Relaxed point defects in TiO2 (I41/amd)

Each is one defect in a periodic cell, named by the atoms that it adds and removes. Nearby atoms may have rearranged, and its site needn't be the most stable one. Unless it was free, the lattice is the bulk crystal's, which may come from another functional.

One interstitial O atom (O49Ti24, charge +2), loosely relaxed in r2SCAN:
73
Lattice="0 0 9.5834 -7.5558 7.5558 0 -9.4447 -1.8889 4.7917" pbc="T T T"
Ti -3.875 2.846 1.172
Ti -7.558 6.446 1.233
O -5.71 2.878 1.597
O -9.424 6.735 1.577
O -11.321 6.601 3.15
O -7.583 2.785 3.174
O -3.801 2.838 3.179
O -7.556 6.564 3.193
Ti -5.646 -0.95 3.583
Ti -5.698 2.834 3.598
Ti -9.465 2.872 3.553
Ti -9.448 6.642 3.567
O -9.526 0.938 4.044
O -5.627 0.941 3.973
O -1.846 0.971 3.993
O -13.258 4.728 3.996
O -9.452 4.742 3.984
O -5.667 4.706 4.015
O -5.517 -0.95 5.573
O -13.181 2.825 5.564
O -5.777 2.811 5.588
O -9.415 2.901 5.591
O -9.48 6.651 5.565
O -9.275 -0.886 5.782
O -7.819 -0.684 5.927
Ti -5.506 0.938 5.939
Ti -1.849 0.981 5.973
Ti -9.658 1.156 5.98
Ti -13.205 4.7 5.981
Ti -5.683 4.703 5.992
Ti -9.458 4.819 5.987
O -7.617 0.757 6.181
O -11.405 0.906 6.369
O -3.735 1.026 6.379
O -15.108 4.563 6.388
O -11.326 4.688 6.394
O -7.57 4.778 6.402
O -5.728 0.941 7.88
O -9.442 1.039 7.916
O -1.894 0.944 7.992
O -5.687 4.741 7.978
O -13.227 4.752 7.965
O -9.451 4.778 7.973
Ti -7.582 0.934 8.442
Ti -11.378 0.966 8.405
Ti -3.791 0.958 8.391
Ti -15.104 4.7 8.372
Ti -11.341 4.738 8.376
Ti -7.572 4.734 8.357
O -7.588 -0.959 8.781
O -7.55 2.837 8.765
O -3.836 2.839 8.774
O -11.357 2.852 8.784
O -11.356 6.631 8.77
O -7.541 6.668 8.869
O -7.571 0.929 10.342
O -3.841 0.959 10.347
O -11.322 0.961 10.357
O -15.111 4.71 10.373
O -11.306 4.74 10.371
O -7.657 4.678 10.374
Ti -7.499 -1.008 10.77
Ti -7.59 2.791 10.777
Ti -11.368 2.868 10.772
Ti -11.319 6.629 10.755
O -9.435 -0.936 11.202
O -5.654 -0.945 11.162
O -13.24 2.815 11.171
O -9.463 2.816 11.188
O -7.542 -0.923 12.741
O -11.354 2.85 12.758
Ti -9.438 -0.922 13.106
Ti -13.24 2.843 13.166

One interstitial O atom (O49Ti24, charge +4), loosely relaxed in r2SCAN:
73
Lattice="0 0 9.5834 -7.5558 7.5558 0 -9.4447 -1.8889 4.7917" pbc="T T T"
Ti -3.689 2.916 1.183
Ti -7.539 6.603 1.185
O -5.589 2.79 1.585
O -9.446 6.722 1.59
O -7.638 2.826 3.062
O -3.764 2.879 3.195
O -11.328 6.645 3.184
O -7.562 6.571 3.167
Ti -5.683 -0.937 3.571
Ti -5.645 2.829 3.601
Ti -9.437 6.618 3.575
Ti -9.439 2.808 3.742
O -9.432 0.918 3.995
O -5.66 0.949 3.968
O -1.868 0.946 3.982
O -13.182 4.722 3.97
O -9.471 4.715 3.985
O -5.722 4.712 3.964
O -9.438 -0.952 5.586
O -5.669 -0.933 5.557
O -9.433 2.823 5.593
O -5.684 2.832 5.554
O -13.248 2.857 5.552
O -9.458 6.589 5.568
Ti -5.755 4.734 5.931
Ti -1.868 0.849 6.016
Ti -9.389 0.877 5.993
Ti -5.652 0.947 5.974
Ti -9.429 4.732 5.978
Ti -13.283 4.77 5.954
O -7.542 0.934 6.387
O -3.774 0.946 6.391
O -11.306 0.961 6.4
O -11.348 4.739 6.361
O -7.576 4.74 6.381
O -15.118 4.785 6.372
O -5.653 0.936 7.977
O -1.891 0.885 7.973
O -9.433 0.97 7.977
O -13.244 4.692 7.955
O -9.451 4.671 7.965
O -5.668 4.718 7.959
Ti -11.369 4.726 8.211
Ti -11.299 0.906 8.349
Ti -3.776 0.961 8.345
Ti -7.546 0.936 8.384
Ti -15.136 4.739 8.377
Ti -7.557 4.728 8.38
O -7.55 -0.941 8.781
O -7.503 2.833 8.762
O -3.722 2.842 8.755
O -7.573 6.6 8.787
O -11.4 2.887 8.867
O -11.349 6.522 8.883
O -15.139 4.719 10.347
O -11.288 0.865 10.381
O -7.627 0.958 10.376
O -3.773 1.014 10.36
O -7.427 4.718 10.355
Ti -7.334 2.812 10.731
O -9.732 4.448 10.731
O -11.094 4.646 10.724
Ti -7.563 -0.955 10.764
Ti -3.801 -0.733 10.801
Ti -11.575 2.578 10.774
O -9.513 3.096 10.821
O -9.443 -0.978 11.185
O -5.654 -0.991 11.154
O -13.297 2.875 11.153
O -11.267 2.738 12.687
O -7.549 -0.959 12.754
Ti -9.436 -0.97 13.157
Ti -13.286 2.864 13.179

One interstitial O atom (O49Ti24, charge +1, atomic moments summing to 0.9 μB), loosely relaxed in r2SCAN:
73
Lattice="0 0 9.5834 -7.5558 7.5558 0 -9.4447 -1.8889 4.7917" pbc="T T T"
Ti -3.759 2.856 1.192
Ti -7.555 6.43 1.193
O -5.653 2.819 1.604
O -9.443 6.482 1.606
O -7.548 2.791 3.192
O -3.77 2.815 3.19
O -11.323 6.649 3.182
O -7.544 6.663 3.155
Ti -5.657 -0.928 3.587
Ti -5.647 2.838 3.591
Ti -9.435 2.861 3.571
Ti -9.44 6.634 3.586
O -9.429 0.922 4.043
O -5.668 0.951 4.013
O -1.881 0.961 3.979
O -13.167 4.741 3.992
O -9.422 4.732 3.995
O -5.679 4.728 3.983
O -8.673 -0.881 5.546
O -10.096 -0.914 5.617
O -5.756 -0.93 5.588
O -13.264 2.853 5.566
O -9.441 2.875 5.58
O -5.597 2.857 5.571
O -9.429 6.631 5.568
Ti -5.655 0.965 5.988
Ti -1.904 0.983 5.969
Ti -9.431 1.094 6.031
Ti -13.194 4.735 5.974
Ti -5.633 4.718 5.978
Ti -9.438 4.789 5.986
O -3.774 0.951 6.384
O -11.347 1.16 6.423
O -7.513 1.184 6.437
O -15.103 4.636 6.379
O -7.54 4.728 6.394
O -11.322 4.751 6.383
O -1.884 0.947 7.933
O -9.43 0.876 7.956
O -5.639 0.921 7.992
O -13.212 4.722 7.961
O -9.436 4.741 7.967
O -5.657 4.73 7.97
Ti -7.545 4.696 8.34
Ti -7.52 0.95 8.371
Ti -11.335 0.971 8.378
Ti -3.754 0.955 8.388
Ti -15.101 4.727 8.379
Ti -11.33 4.737 8.385
O -7.516 -0.942 8.761
O -11.292 2.848 8.8
O -7.55 2.838 8.804
O -3.768 2.842 8.791
O -11.313 6.621 8.794
O -7.545 6.612 8.826
O -7.572 0.931 10.37
O -11.328 0.96 10.372
O -3.667 0.959 10.38
O -15.105 4.724 10.353
O -11.353 4.728 10.369
O -7.541 4.674 10.387
Ti -7.518 -0.967 10.758
Ti -7.531 2.757 10.794
Ti -11.319 2.853 10.781
Ti -11.327 6.623 10.771
O -9.432 -0.943 11.191
O -5.643 -0.908 11.163
O -13.207 2.867 11.188
O -9.431 2.854 11.195
O -7.524 -0.967 12.711
O -11.318 2.803 12.779
Ti -9.431 -0.969 13.106
Ti -13.214 2.845 13.174

One interstitial O atom (O49Ti24, charge +3, atomic moments summing to 0.9 μB), loosely relaxed in r2SCAN:
73
Lattice="0 0 9.5834 -7.5558 7.5558 0 -9.4447 -1.8889 4.7917" pbc="T T T"
Ti -3.901 2.841 1.169
Ti -7.549 6.411 1.248
O -5.722 2.879 1.615
O -9.41 6.765 1.566
O -11.309 6.602 3.142
O -7.59 2.762 3.188
O -3.801 2.837 3.193
O -7.546 6.552 3.196
Ti -5.63 -0.968 3.574
Ti -5.707 2.827 3.607
Ti -9.473 2.895 3.555
Ti -9.439 6.651 3.556
O -5.608 0.932 3.966
O -1.825 0.978 3.976
O -13.23 4.716 3.988
O -9.447 4.743 3.971
O -5.669 4.696 4.023
O -9.535 0.891 4.082
O -9.489 6.665 5.547
O -5.547 -0.955 5.561
O -13.2 2.819 5.564
O -5.819 2.796 5.597
O -9.409 2.928 5.586
O -9.214 -0.86 5.912
Ti -5.468 0.933 5.916
Ti -1.854 0.991 5.946
O -7.859 -0.647 5.952
O -7.64 0.701 6.041
Ti -9.715 1.213 5.979
Ti -13.194 4.691 5.98
Ti -5.685 4.687 6.001
Ti -9.454 4.846 5.994
O -11.431 0.913 6.372
O -3.729 1.039 6.368
O -15.103 4.609 6.397
O -11.321 4.695 6.394
O -7.572 4.795 6.41
O -5.769 0.922 7.839
O -9.393 1.033 7.875
O -1.91 0.939 7.966
O -13.218 4.725 7.967
O -5.69 4.748 7.983
O -9.443 4.809 7.974
Ti -11.398 0.975 8.403
Ti -3.797 0.955 8.389
Ti -15.091 4.682 8.385
Ti -11.336 4.741 8.378
Ti -7.568 4.736 8.359
Ti -7.57 0.946 8.514
O -7.578 -0.963 8.786
O -11.32 2.849 8.779
O -3.866 2.829 8.775
O -7.552 2.851 8.784
O -11.367 6.633 8.766
O -7.532 6.708 8.906
O -11.322 0.967 10.347
O -3.852 0.96 10.341
O -7.568 0.929 10.37
O -15.099 4.699 10.382
O -11.303 4.74 10.371
O -7.653 4.672 10.384
Ti -11.303 6.628 10.749
Ti -7.474 -1.03 10.772
Ti -7.601 2.797 10.802
Ti -11.371 2.87 10.771
O -5.646 -0.95 11.16
O -9.434 -0.94 11.172
O -13.243 2.798 11.172
O -9.47 2.823 11.195
O -7.54 -0.926 12.753
O -11.35 2.818 12.763
Ti -9.452 -0.933 13.03
Ti -13.241 2.837 13.163

One interstitial O atom (O97Ti48), loosely relaxed in r2SCAN:
145
Lattice="0 -7.5558 9.5834 0 7.5558 9.5834 -11.3336 -7.5558 0" pbc="T T T"
O -3.978 -2.853 0.76
Ti -7.553 -4.725 1.208
O -5.677 -4.776 1.624
O -1.885 -1.687 1.632
O -1.886 -0.219 1.609
O -7.554 -4.721 3.204
O -3.773 -4.726 3.185
O -3.769 -0.943 3.18
O -0.004 -0.937 3.178
Ti -9.448 -8.495 3.607
Ti -9.443 -4.712 3.601
Ti -5.666 -4.725 3.6
Ti -5.661 -0.942 3.609
Ti -1.887 -0.943 3.622
O -9.443 -6.606 4.005
O -5.664 -6.612 4.006
O -1.88 -2.854 4.046
O -5.66 -2.832 4.005
O -1.888 0.964 4.044
O -9.449 -8.496 5.584
O -9.451 -4.715 5.59
O -5.661 -4.724 5.59
O -1.892 -4.732 5.595
O -5.664 -0.942 5.586
O -1.891 -0.944 5.565
O -1.891 2.843 5.595
Ti -9.449 -10.389 5.994
Ti -9.446 -6.602 5.994
Ti -5.668 -6.613 5.993
Ti -9.442 -2.825 5.991
Ti -5.664 -2.836 5.995
Ti -1.89 -2.848 6.001
Ti -5.665 0.951 5.996
Ti -1.89 0.96 6.002
O -7.559 -6.604 6.4
O -3.781 -6.62 6.4
O -11.33 -2.821 6.397
O -7.551 -2.836 6.399
O -3.778 -2.827 6.404
O -0.001 -2.828 6.404
O -3.779 0.945 6.405
O 0 0.944 6.403
O -9.446 -10.39 7.984
O -9.445 -6.613 7.983
O -5.67 -6.632 7.974
O -1.889 -6.582 7.99
O -9.44 -2.814 7.971
O -5.666 -2.834 7.984
O -1.89 -2.817 7.989
O -5.667 0.945 7.985
O -1.889 0.926 7.988
O -1.889 4.692 7.99
Ti -11.327 -14.156 8.389
Ti -7.557 -10.392 8.39
Ti -7.555 -6.613 8.389
Ti -3.782 -6.599 8.391
Ti -11.328 -2.844 8.386
Ti -7.555 -2.837 8.389
Ti -3.776 -2.826 8.393
Ti -0.004 -2.83 8.393
Ti -7.556 0.942 8.39
Ti -3.775 0.944 8.393
Ti -0.002 0.939 8.391
O -11.327 -8.501 8.804
O -7.563 -8.503 8.798
O -3.688 -8.499 8.82
O -7.554 -4.725 8.797
O -3.756 -4.711 8.786
O -0.023 -4.715 8.784
O -7.546 -0.947 8.798
O -3.783 -0.942 8.804
O -3.753 2.827 8.785
O -0.021 2.822 8.785
O -0.087 6.609 8.818
O -11.138 -14.147 10.343
O -3.972 -6.587 10.346
O -11.133 -2.858 10.342
O -7.536 -10.389 10.378
O -7.54 -6.615 10.378
O -7.572 -2.834 10.378
O -3.768 -2.832 10.382
O -0.011 -2.836 10.382
O -7.576 0.941 10.378
O -3.765 0.949 10.383
O -0.012 0.944 10.382
Ti -11.319 -12.291 10.783
Ti -7.57 -8.503 10.782
Ti -3.83 -8.503 10.777
Ti -11.32 -4.72 10.779
Ti -7.555 -4.725 10.79
Ti -3.79 -4.728 10.78
Ti -11.276 -0.954 10.774
Ti -7.539 -0.947 10.781
Ti -3.77 -0.942 10.788
Ti -0.005 -0.948 10.789
Ti -3.787 2.842 10.781
O -9.432 -12.223 11.207
O -9.445 -8.5 11.193
O -5.667 -8.497 11.191
O -9.433 -4.772 11.205
O -1.889 -4.817 11.177
O -5.678 -4.673 11.206
O -9.44 -0.947 11.19
O -5.664 -0.942 11.192
O -1.887 -0.944 11.2
O -1.887 2.934 11.174
O -11.33 -8.497 12.777
O -7.548 -8.5 12.769
O -7.556 -4.72 12.785
O -3.776 -4.713 12.768
O 0 -4.716 12.769
O -7.56 -0.942 12.768
O -3.778 -0.946 12.776
O 0 2.824 12.766
Ti -9.442 -8.495 13.183
Ti -9.444 -4.722 13.183
Ti -5.667 -4.715 13.183
Ti -1.89 -4.727 13.179
Ti -5.667 -0.941 13.182
Ti -1.887 -0.945 13.188
Ti -1.886 2.838 13.181
O -9.441 -10.382 13.588
O -9.437 -6.61 13.589
O -5.661 -6.608 13.589
O -9.452 -2.83 13.587
O -5.67 -2.828 13.589
O -1.884 -2.834 13.589
O -1.89 0.944 13.59
O -9.437 -8.496 15.167
O -9.451 -4.721 15.172
O -5.664 -4.717 15.173
O -5.677 -0.942 15.167
O -1.89 -0.945 15.173
Ti -9.443 -6.61 15.575
Ti -5.671 -2.827 15.575
Ti -1.889 -2.832 15.582
Ti -1.889 0.941 15.582
O -11.331 -6.619 15.98
O -7.552 -6.605 15.983
O -7.562 -2.835 15.982
O -3.782 -2.82 15.981
O -9.442 -6.634 17.556
O -5.671 -2.814 17.555
Ti -3.785 -2.842 17.971
O -7.555 -4.725 18.382

One interstitial O atom (O97Ti48, charge -1, atomic moments summing to 0.9 μB), relaxed in r2SCAN:
145
Lattice="0 -7.5558 9.5834 0 7.5558 9.5834 -11.3336 -7.5558 0" pbc="T T T"
O -3.775 -2.832 0.793
Ti -7.552 -4.724 1.207
O -5.664 -4.724 1.612
O -1.892 -0.947 1.605
O -7.556 -4.722 3.191
O -3.785 -4.725 3.211
O 0.001 -0.955 3.184
O -3.774 -0.947 3.198
Ti -9.454 -8.498 3.595
Ti -9.446 -4.72 3.602
Ti -5.663 -4.723 3.598
Ti -5.665 -0.943 3.605
Ti -1.878 -0.946 3.595
O -9.456 -6.611 4.001
O -5.669 -6.612 4.008
O -5.667 -2.832 4.008
O -1.887 -2.832 4.019
O -1.873 0.942 4.001
O -9.479 -8.498 5.582
O -9.394 -4.722 5.589
O -5.658 -4.722 5.587
O -1.885 -4.723 5.614
O -5.667 -0.944 5.594
O -1.857 -0.945 5.582
O -1.94 2.833 5.589
Ti -9.448 -10.385 6.006
Ti -9.445 -6.615 6.002
Ti -5.667 -6.608 5.999
Ti -9.444 -2.827 6
Ti -5.667 -2.836 5.998
Ti -1.885 -2.832 6.006
Ti -5.666 0.948 5.999
Ti -1.888 0.94 6
O -7.55 -6.598 6.392
O -3.776 -6.621 6.406
O -11.332 -2.972 6.432
O -7.55 -2.845 6.393
O -3.776 -2.82 6.407
O 0 -2.828 6.415
O -3.782 0.96 6.392
O 0.001 1.086 6.433
O -9.424 -6.8 7.949
O -9.424 -2.649 7.949
O -1.909 0.757 7.948
O -1.907 4.909 7.949
O -9.439 -10.371 7.994
O -5.67 -6.594 7.981
O -1.894 -6.627 7.994
O -5.671 -2.853 7.981
O -1.895 -2.815 7.995
O -5.661 0.963 7.981
Ti -7.547 -10.39 8.396
Ti -7.571 -6.62 8.387
Ti -3.786 -6.609 8.396
Ti -11.33 -2.972 8.419
Ti -7.57 -2.828 8.386
Ti -3.786 -2.83 8.397
Ti 0 -2.798 8.406
Ti -7.546 0.942 8.396
Ti -3.762 0.94 8.386
Ti -0.001 1.081 8.416
O -11.332 -12.277 8.794
O -7.498 -8.512 8.813
O -3.83 -8.487 8.812
O -7.606 -4.724 8.788
O -3.777 -4.719 8.802
O -11.332 -0.974 8.804
O -3.836 -0.951 8.813
O -7.495 -0.937 8.812
O 0 -0.913 8.804
O -3.723 2.837 8.787
O -10.374 -4.722 8.894
O -0.956 2.831 8.893
O -7.556 -10.393 10.387
O -7.563 -6.612 10.377
O -3.777 -6.607 10.387
O 0.001 -6.616 10.381
O -11.331 -2.835 10.399
O -7.561 -2.836 10.376
O -3.776 -2.832 10.388
O 0 -2.828 10.381
O -7.559 0.944 10.387
O -3.769 0.949 10.376
O 0 0.947 10.403
Ti -11.332 -4.724 10.747
Ti -11.332 -12.278 10.77
Ti -7.552 -8.502 10.79
Ti -3.779 -8.498 10.789
Ti -7.573 -4.724 10.795
Ti -3.78 -4.72 10.79
Ti -11.332 -0.956 10.759
Ti -7.552 -0.946 10.79
Ti -3.78 -0.941 10.79
Ti 0.001 -0.933 10.761
Ti -3.759 2.837 10.794
O -9.445 -12.277 11.194
O -9.44 -8.499 11.19
O -5.666 -8.498 11.206
O -5.668 -4.72 11.195
O -1.887 -4.721 11.193
O -9.439 -0.944 11.189
O -5.666 -0.942 11.205
O -1.892 -0.943 11.189
O -9.421 -4.72 11.261
O -1.911 2.841 11.26
O -7.557 -8.498 12.782
O -7.546 -4.724 12.795
O -3.775 -4.723 12.774
O 0.001 -4.722 12.772
O -7.558 -0.948 12.781
O -3.774 -0.941 12.782
O 0.001 -0.934 12.768
O 0.001 2.83 12.765
Ti -9.453 -8.497 13.179
Ti -9.452 -4.72 13.197
Ti -5.669 -4.721 13.181
Ti -1.885 -4.723 13.186
Ti -5.666 -0.943 13.188
Ti -1.878 -0.945 13.179
Ti -1.879 2.832 13.197
O -9.455 -10.386 13.584
O -9.441 -6.612 13.602
O -5.661 -6.612 13.592
O -9.443 -2.829 13.602
O -5.662 -2.831 13.592
O -1.874 -2.832 13.584
O -1.888 0.942 13.602
O -9.479 -8.499 15.166
O -9.45 -4.721 15.198
O -5.678 -4.721 15.171
O -5.668 -0.944 15.177
O -1.857 -0.945 15.166
Ti -9.448 -6.611 15.59
Ti -5.666 -2.835 15.582
Ti -1.885 -2.828 15.586
Ti -1.885 0.942 15.589
O -7.556 -6.621 15.99
O -7.557 -2.82 15.989
O -3.783 -2.843 15.976
O 0.001 0.942 15.998
O -9.438 -6.631 17.578
O -5.662 -2.85 17.563
Ti -11.332 -6.647 17.989
Ti -3.761 -2.824 17.968
O -7.554 -4.724 18.385
